Relaxed structures from a DFT study of S on As's site at the As core of the 90° Shockley partial in GaAs (F-43m)

They can include metastable forms and reference structures, such as a clean host or a free molecule. Learned potentials proposed many of the starting structures, and made any amorphous part.

The defect in the dipole's cell (As287Ga288S, net moment 1 μB), relaxed in r2SCAN:
576
Lattice="19.6274 -19.6999 0.0151 21.968 19.6999 -0.0305 0 0 16.0337" pbc="T T T"
As 22.623 -13.534 0.006
As 10.975 -10.274 0.012
As 17.967 -10.252 0.007
As 24.878 -10.23 0.005
Ga 20.287 -9.433 0.007
As 20.321 -6.977 0.012
As 27.2 -6.984 0.013
Ga 29.501 -6.192 0.03
Ga 8.599 -6.126 0.011
Ga 15.699 -6.148 0.003
Ga 22.638 -6.15 0.011
As 8.508 -3.665 0.013
As 15.825 -3.69 0.002
As 22.751 -3.696 0.018
As 29.542 -3.75 0.032
Ga 3.816 -2.869 0.004
Ga 18.187 -2.874 0.01
Ga 25.067 -2.859 0.009
As 18.522 -0.429 0.011
As 25.376 -0.416 0.008
Ga 1.116 0.42 0.003
Ga 20.848 0.421 0
As 28.123 2.816 0.007
As 35.435 2.819 -0.015
As 21.139 2.869 0.007
As 14.353 3.002 -0.002
Ga 23.474 3.702 0.008
Ga 16.642 3.75 0.004
As 30.593 6.052 0.009
As 16.71 6.184 0.007
As 23.582 6.159 0.004
Ga 32.922 6.929 -0.015
Ga 19.006 6.99 0.001
Ga 25.912 6.975 0.008
As 12.131 9.424 -0.013
As 19.025 9.437 -0.002
As 25.947 9.437 -0.003
Ga 14.428 10.221 0.015
Ga 28.276 10.25 0.001
Ga 21.323 10.263 -0.009
As 14.401 12.661 0.042
As 21.285 12.719 -0.021
As 28.25 12.718 -0.014
Ga 16.689 13.467 -0.021
Ga 23.587 13.542 -0.021
As 3.463 -0.415 0.062
Ga 7.903 0.416 0.062
Ga 30.534 3.542 0.052
Ga 31.841 -3.021 0.187
Ga 13.893 0.619 0.263
As 32.354 -0.633 0.628
Ga 11.632 0.616 1.323
As 34.664 -0.615 1.703
Ga 12.176 -6.062 1.943
As 12.237 -3.575 1.858
As 10.966 2.936 1.902
As 16.982 -16.818 1.992
Ga 19.284 -15.983 2.004
As 19.169 -13.532 2.006
As 26.044 -13.5 1.991
Ga 14.463 -12.753 2.007
Ga 21.473 -12.71 2.008
As 14.463 -10.269 2.005
As 21.438 -10.257 2.009
As 28.306 -10.252 1.996
Ga 30.616 -9.502 2.007
Ga 9.815 -9.405 2.02
Ga 16.797 -9.438 2.013
Ga 23.74 -9.427 2.013
As 30.606 -7.079 2.014
As 16.837 -6.97 2.022
As 23.767 -6.977 2.015
As 9.829 -6.909 2.01
Ga 19.175 -6.156 2.019
Ga 26.072 -6.163 2.013
As 5.029 -3.675 2.017
As 19.297 -3.696 2.029
As 26.158 -3.712 2.014
Ga 35.096 -3.022 1.977
Ga 21.634 -2.861 2.021
Ga 28.463 -2.915 2.03
Ga 14.678 -2.819 1.986
As 28.702 -0.458 1.969
As 21.92 -0.41 2.026
Ga 17.491 0.417 2.038
Ga 24.258 0.432 1.998
Ga 39.293 0.432 1.95
As 4.237 2.875 1.995
As 17.714 2.87 2.011
As 24.617 2.875 2.015
Ga 34.138 3.561 1.986
Ga 20.021 3.697 2.014
Ga 26.994 3.674 2.016
Ga 6.489 3.762 1.961
Ga 13.211 3.826 1.978
As 27.078 6.142 2.012
As 34.093 6.064 1.983
As 13.268 6.243 2.005
As 20.128 6.153 2.007
Ga 29.435 6.918 2.021
Ga 8.702 7.019 1.952
Ga 15.575 6.988 2.009
Ga 22.438 6.985 2.007
As 15.581 9.423 2.013
As 22.474 9.444 1.998
As 29.464 9.413 2.002
Ga 17.873 10.239 2.002
Ga 24.789 10.269 1.999
As 17.837 12.685 1.992
As 24.764 12.731 1.988
Ga 20.121 13.522 1.984
Ga 27.083 13.561 1.993
As 20.015 15.975 1.966
Ga 22.293 16.814 1.967
As 21.98 19.273 1.97
Ga 32.892 -6.301 2.098
Ga 7.348 -2.801 2.057
As 15.191 -0.404 2.07
Ga 4.647 0.429 2.056
As 31.69 2.746 2.107
As 32.854 -3.876 2.199
As 7.033 -0.345 2.199
Ga 30.971 0.374 2.383
As 11.757 -0.366 3.656
Ga 35.704 0.408 3.816
Ga 11.181 -2.762 3.916
As 38.092 -0.43 3.884
Ga 9.856 3.811 3.933
As 9.844 6.239 3.949
As 20.439 -16.822 4.007
Ga 22.728 -15.988 4.014
As 15.674 -13.546 4.005
As 22.617 -13.54 4.013
Ga 17.996 -12.719 4.009
Ga 24.907 -12.715 4.01
As 10.98 -10.27 4.019
As 17.97 -10.26 4.012
As 24.864 -10.271 4.014
Ga 27.159 -9.471 4.005
Ga 13.302 -9.396 4.001
Ga 20.289 -9.439 4.014
As 20.327 -6.983 4.018
As 27.157 -7.041 4.015
As 13.323 -6.905 3.983
Ga 29.466 -6.329 4.017
Ga 22.641 -6.151 4.018
Ga 15.679 -6.116 4.024
Ga 8.674 -6.017 4.021
As 29.451 -3.918 4.012
As 36.241 -3.766 3.996
As 22.756 -3.697 4.021
As 15.773 -3.647 4.038
As 8.698 -3.504 4.026
Ga 3.792 -2.882 4.01
Ga 18.156 -2.854 4.032
Ga 25.072 -2.872 4.017
As 3.456 -0.425 4.012
As 25.328 -0.419 4.015
Ga 1.136 0.425 3.985
Ga 27.637 0.394 3.957
As 28.137 2.825 4.04
As 14.285 2.879 3.967
As 21.145 2.872 4.021
As 35.415 2.85 3.966
As 7.573 2.998 3.989
Ga 16.584 3.687 4.009
Ga 23.479 3.707 4.017
Ga 37.751 3.696 3.959
As 16.682 6.139 4.011
As 23.592 6.168 4.012
Ga 32.935 6.935 3.996
Ga 12.137 7.023 4.009
Ga 18.984 6.96 4.01
Ga 25.924 6.99 4.011
As 12.129 9.447 4.014
As 19.014 9.412 4.002
As 25.968 9.459 4.002
Ga 14.442 10.191 4.029
Ga 21.312 10.248 4.002
Ga 28.304 10.286 4
As 21.277 12.704 3.989
As 28.309 12.775 3.991
Ga 16.692 13.484 4
Ga 23.578 13.53 3.988
As 23.464 15.986 3.975
Ga 18.856 16.818 3.957
As 18.495 -0.409 4.092
Ga 14.058 0.41 4.061
Ga 20.842 0.423 4.057
Ga 30.561 3.596 4.106
As 30.593 6.085 4.058
As 14.429 12.616 4.055
Ga 31.667 -3.051 4.201
Ga 8.062 0.611 4.275
As 31.144 -0.649 4.709
Ga 10.315 0.608 5.342
As 28.874 -0.614 5.809
As 34.814 -0.481 5.862
Ga 39.255 0.42 5.906
As 10.94 2.93 5.915
As 16.96 -16.826 5.999
Ga 19.27 -15.995 6.01
As 19.16 -13.54 6.017
As 26.043 -13.498 6.028
Ga 14.507 -12.706 6.01
Ga 21.467 -12.719 6.02
As 21.432 -10.264 6.021
As 28.309 -10.253 6.01
As 14.485 -10.238 6.002
Ga 30.611 -9.477 6.036
Ga 9.817 -9.404 6.024
Ga 16.816 -9.425 6.015
Ga 23.734 -9.437 6.017
As 16.855 -6.965 6.014
As 23.758 -6.988 6.024
As 30.604 -7.05 6.044
As 9.829 -6.91 6.024
Ga 19.19 -6.151 6.022
Ga 26.065 -6.194 6.023
Ga 12.174 -6.062 6.008
As 5.005 -3.703 6.007
As 19.316 -3.696 6.023
As 26.131 -3.749 6.029
As 12.227 -3.571 6.007
Ga 28.433 -3.017 6.001
Ga 21.655 -2.862 6.03
Ga 35.088 -2.946 5.982
Ga 7.313 -2.824 6.01
As 21.979 -0.415 6.044
Ga 4.481 0.427 6.043
Ga 24.306 0.437 6.041
As 4.233 2.884 6.007
As 17.692 2.866 6.023
As 24.617 2.883 6.028
Ga 13.23 3.726 5.979
Ga 20.012 3.689 6.022
Ga 26.978 3.693 6.018
Ga 34.234 3.682 6.013
Ga 6.496 3.764 6.019
As 20.122 6.148 6.017
As 34.155 6.146 5.997
As 13.254 6.172 6
As 27.075 6.156 6.021
Ga 8.707 7.012 5.971
Ga 15.558 6.956 6.017
Ga 22.435 6.977 6.014
Ga 29.422 6.959 6.039
As 15.58 9.393 6.028
As 22.47 9.435 6.007
As 29.458 9.439 6.015
Ga 17.872 10.22 6.005
Ga 24.786 10.256 6.005
As 17.845 12.666 5.992
As 24.754 12.716 5.994
Ga 20.122 13.528 5.989
Ga 27.072 13.539 5.989
As 20.015 15.986 5.966
Ga 22.295 16.825 5.975
As 21.984 19.285 5.95
Ga 32.906 -6.302 6.066
As 32.88 -3.873 6.115
Ga 14.639 -2.789 6.065
As 6.769 -0.408 6.096
Ga 17.323 0.423 6.092
As 31.91 2.814 6.114
As 14.926 -0.337 6.208
Ga 32.58 0.43 6.345
As 10.195 -0.392 7.66
Ga 35.94 0.382 7.84
Ga 10.822 -2.787 7.917
As 38.24 -0.438 7.943
Ga 9.87 3.782 7.934
As 20.432 -16.823 8.018
Ga 22.721 -15.989 8.023
As 15.68 -13.534 8.018
As 22.623 -13.534 8.024
Ga 18 -12.709 8.024
Ga 24.904 -12.67 8.02
As 10.982 -10.261 8.031
As 17.971 -10.249 8.025
As 24.88 -10.229 8.023
Ga 13.314 -9.422 8.012
Ga 20.291 -9.43 8.027
Ga 27.184 -9.424 8.014
As 20.33 -6.971 8.031
As 27.205 -6.979 8.029
As 13.355 -6.947 7.991
Ga 29.511 -6.19 8.045
Ga 8.599 -6.126 8.029
Ga 15.705 -6.143 8.022
Ga 22.649 -6.145 8.032
As 36.245 -3.798 7.967
As 8.507 -3.664 8.031
As 15.831 -3.685 8.022
As 22.774 -3.686 8.037
As 29.565 -3.736 8.042
Ga 3.815 -2.869 8.022
Ga 18.194 -2.869 8.034
Ga 25.1 -2.86 8.039
As 18.536 -0.424 8.037
As 25.521 -0.419 7.98
Ga 1.111 0.42 8.023
Ga 20.869 0.42 8.038
Ga 27.92 0.413 7.984
As 35.446 2.818 7.994
As 7.625 2.889 8.001
As 21.143 2.87 8.029
As 28.187 2.855 8.001
As 14.351 3.003 8.017
Ga 23.477 3.703 8.032
Ga 37.754 3.707 7.989
Ga 16.639 3.753 8.025
As 30.604 6.09 8.034
As 9.838 6.214 7.971
As 16.708 6.187 8.027
As 23.583 6.16 8.024
Ga 32.939 6.947 8.005
Ga 12.135 6.994 8.003
Ga 19.003 6.993 8.019
Ga 25.915 6.97 8.027
As 12.129 9.425 8.017
As 19.024 9.439 8.016
As 25.948 9.434 8.015
Ga 14.436 10.192 8.03
Ga 21.321 10.266 8.009
Ga 28.275 10.253 8.02
As 21.283 12.721 7.998
As 28.25 12.72 8.004
Ga 16.696 13.461 7.989
Ga 23.586 13.544 7.997
As 23.477 16 7.984
Ga 18.861 16.797 7.972
As 3.46 -0.415 8.081
Ga 7.902 0.416 8.081
Ga 30.594 3.6 8.081
As 14.418 12.622 8.051
Ga 31.887 -3.041 8.167
Ga 13.889 0.62 8.282
As 32.472 -0.652 8.574
Ga 11.629 0.616 9.342
As 34.731 -0.624 9.702
As 12.238 -3.575 9.875
As 10.964 2.937 9.921
As 16.981 -16.819 10.014
Ga 19.284 -15.983 10.024
As 19.17 -13.531 10.026
As 26.045 -13.495 10.01
Ga 14.468 -12.752 10.024
Ga 21.475 -12.706 10.027
As 14.467 -10.267 10.022
As 21.445 -10.252 10.028
As 28.306 -10.243 10.016
Ga 30.609 -9.479 10.032
Ga 9.817 -9.403 10.04
Ga 16.801 -9.435 10.031
Ga 23.747 -9.419 10.031
As 16.844 -6.966 10.039
As 23.781 -6.968 10.035
As 30.6 -7.049 10.048
As 9.829 -6.907 10.029
Ga 19.184 -6.151 10.038
Ga 12.177 -6.061 9.961
Ga 26.088 -6.148 10.034
As 5.027 -3.674 10.035
As 19.316 -3.69 10.047
As 26.192 -3.695 10.044
Ga 35.126 -3.037 9.983
Ga 21.66 -2.854 10.043
Ga 14.678 -2.819 10.003
As 22.005 -0.409 10.035
Ga 24.386 0.418 10.022
Ga 39.276 0.429 9.973
As 4.237 2.877 10.013
As 17.713 2.873 10.029
As 24.642 2.87 10.025
Ga 34.152 3.557 10.003
Ga 20.021 3.701 10.032
Ga 27.016 3.655 10.042
Ga 6.489 3.766 9.979
Ga 13.209 3.826 9.996
As 27.09 6.13 10.024
As 34.101 6.062 9.999
As 13.268 6.244 10.025
As 20.127 6.156 10.024
Ga 29.437 6.932 10.046
Ga 8.702 7.026 9.971
Ga 15.575 6.988 10.032
Ga 22.438 6.986 10.026
As 15.581 9.422 10.04
As 22.473 9.445 10.016
As 29.464 9.422 10.022
Ga 17.872 10.242 10.02
Ga 24.788 10.269 10.016
As 17.834 12.689 10.011
As 24.763 12.731 10.005
Ga 20.119 13.525 10.003
Ga 27.081 13.562 10.011
As 20.009 15.978 9.984
Ga 22.288 16.816 9.986
As 21.969 19.274 9.989
Ga 32.906 -6.335 10.091
Ga 28.505 -2.901 10.056
Ga 7.346 -2.801 10.075
As 15.19 -0.403 10.086
As 28.812 -0.449 10.076
Ga 4.643 0.43 10.075
Ga 17.489 0.42 10.054
As 31.712 2.747 10.126
As 32.897 -3.923 10.163
As 7.031 -0.345 10.217
Ga 31.108 0.343 10.294
As 11.756 -0.367 11.674
Ga 11.18 -2.763 11.933
As 38.078 -0.431 11.914
Ga 35.674 0.384 11.871
As 20.441 -16.819 12.027
Ga 22.73 -15.982 12.032
As 15.671 -13.552 12.024
As 22.624 -13.531 12.031
Ga 17.994 -12.72 12.028
Ga 24.914 -12.698 12.028
As 10.981 -10.276 12.036
As 17.972 -10.261 12.03
As 24.88 -10.249 12.032
Ga 13.302 -9.399 12.018
Ga 20.292 -9.436 12.032
Ga 27.176 -9.432 12.026
As 20.336 -6.979 12.035
As 27.189 -6.992 12.039
As 13.324 -6.907 12
Ga 15.68 -6.116 12.039
Ga 22.652 -6.142 12.039
Ga 8.673 -6.016 12.039
As 36.237 -3.763 12.025
As 22.783 -3.689 12.041
As 8.697 -3.504 12.043
Ga 3.788 -2.881 12.028
Ga 18.16 -2.853 12.042
As 3.45 -0.423 12.029
Ga 1.128 0.426 12.004
Ga 20.865 0.42 12.049
As 35.409 2.832 11.99
As 14.285 2.878 11.983
As 21.152 2.871 12.03
As 7.573 3 12.006
Ga 16.583 3.69 12.027
Ga 23.49 3.699 12.031
Ga 37.743 3.688 11.982
Ga 9.856 3.815 11.95
As 16.682 6.142 12.033
As 9.845 6.243 11.966
As 23.595 6.162 12.023
Ga 32.937 6.927 12.014
Ga 12.136 7.03 12.026
Ga 18.983 6.964 12.027
Ga 25.928 6.983 12.023
As 19.012 9.416 12.021
As 12.129 9.455 12.031
As 25.97 9.454 12.015
Ga 21.311 10.251 12.019
Ga 28.302 10.288 12.02
As 21.274 12.707 12.008
As 28.308 12.776 12.008
Ga 16.688 13.488 12.02
Ga 23.575 13.531 12.006
As 23.459 15.987 11.993
Ga 18.852 16.82 11.98
Ga 29.489 -6.211 12.051
As 29.5 -3.774 12.083
As 15.776 -3.647 12.052
Ga 31.774 -3.016 12.133
Ga 25.106 -2.854 12.059
As 18.509 -0.408 12.095
As 25.448 -0.414 12.056
Ga 14.056 0.41 12.077
As 28.146 2.822 12.071
Ga 30.541 3.591 12.112
As 30.597 6.082 12.071
Ga 14.44 10.203 12.053
As 14.422 12.63 12.081
S 32.017 -0.699 12.15
Ga 27.82 0.359 12.187
Ga 8.063 0.613 12.291
Ga 10.316 0.61 13.359
Ga 39.244 0.416 13.933
As 10.941 2.931 13.93
As 16.957 -16.827 14.02
Ga 19.268 -15.994 14.028
As 19.161 -13.538 14.034
As 26.046 -13.493 14.044
Ga 14.489 -12.728 14.027
Ga 21.469 -12.713 14.036
As 14.476 -10.253 14.018
As 21.439 -10.257 14.038
As 28.312 -10.242 14.026
Ga 30.611 -9.456 14.047
Ga 9.816 -9.408 14.039
Ga 16.808 -9.434 14.031
Ga 23.742 -9.421 14.034
As 16.85 -6.972 14.029
As 23.777 -6.97 14.043
As 9.828 -6.913 14.04
Ga 19.185 -6.155 14.035
Ga 12.173 -6.064 14.023
Ga 26.084 -6.148 14.046
As 5.005 -3.703 14.023
As 19.312 -3.699 14.034
As 12.227 -3.573 14.022
Ga 21.651 -2.865 14.038
Ga 35.093 -2.928 14.019
Ga 7.313 -2.824 14.027
As 34.802 -0.475 13.954
As 21.969 -0.418 14.043
Ga 24.297 0.425 14.034
As 4.235 2.886 14.023
As 17.695 2.864 14.035
As 24.618 2.876 14.041
Ga 34.195 3.629 14.028
Ga 13.232 3.726 13.994
Ga 20.015 3.687 14.031
Ga 26.98 3.697 14.05
Ga 6.498 3.768 14.035
As 20.124 6.146 14.03
As 34.134 6.108 14.016
As 13.256 6.172 14.013
As 27.072 6.158 14.037
Ga 8.709 7.02 13.986
Ga 15.556 6.965 14.037
Ga 22.438 6.974 14.027
As 22.471 9.433 14.021
As 29.458 9.433 14.03
Ga 17.871 10.225 14.024
Ga 24.786 10.254 14.019
As 17.84 12.67 14.014
As 24.754 12.715 14.008
Ga 20.118 13.53 14.009
Ga 27.071 13.539 14.006
As 20.008 15.988 13.99
Ga 22.289 16.826 13.995
As 21.977 19.286 13.972
As 30.603 -7.026 14.058
Ga 32.893 -6.249 14.085
As 32.866 -3.811 14.145
As 26.191 -3.704 14.062
Ga 14.639 -2.79 14.078
Ga 28.471 -2.798 14.079
As 29.087 -0.455 14.105
As 6.769 -0.407 14.111
Ga 4.482 0.428 14.058
Ga 17.326 0.421 14.095
As 31.853 2.74 14.099
Ga 29.421 6.95 14.054
As 15.576 9.405 14.052
As 14.928 -0.338 14.219
Ga 32.45 0.331 14.263
As 10.196 -0.393 15.675
Ga 10.822 -2.787 15.932
Ga 27.733 0.361 15.917
Ga 35.928 0.388 15.903
Ga 9.871 3.783 15.949
As 20.433 -16.824 16.033
Ga 22.722 -15.989 16.039
As 15.675 -13.536 16.035
Ga 17.996 -12.711 16.039
Ga 24.904 -12.671 16.036
Ga 13.306 -9.431 16.026
Ga 27.181 -9.427 16.031
As 13.351 -6.954 16.006
As 36.234 -3.794 16.004
As 38.229 -0.437 15.976
As 7.627 2.889 16.017
Ga 37.744 3.707 16.005
As 9.84 6.215 15.984
Ga 12.138 6.994 16.013
As 23.479 15.999 15.999
Ga 18.853 16.799 16
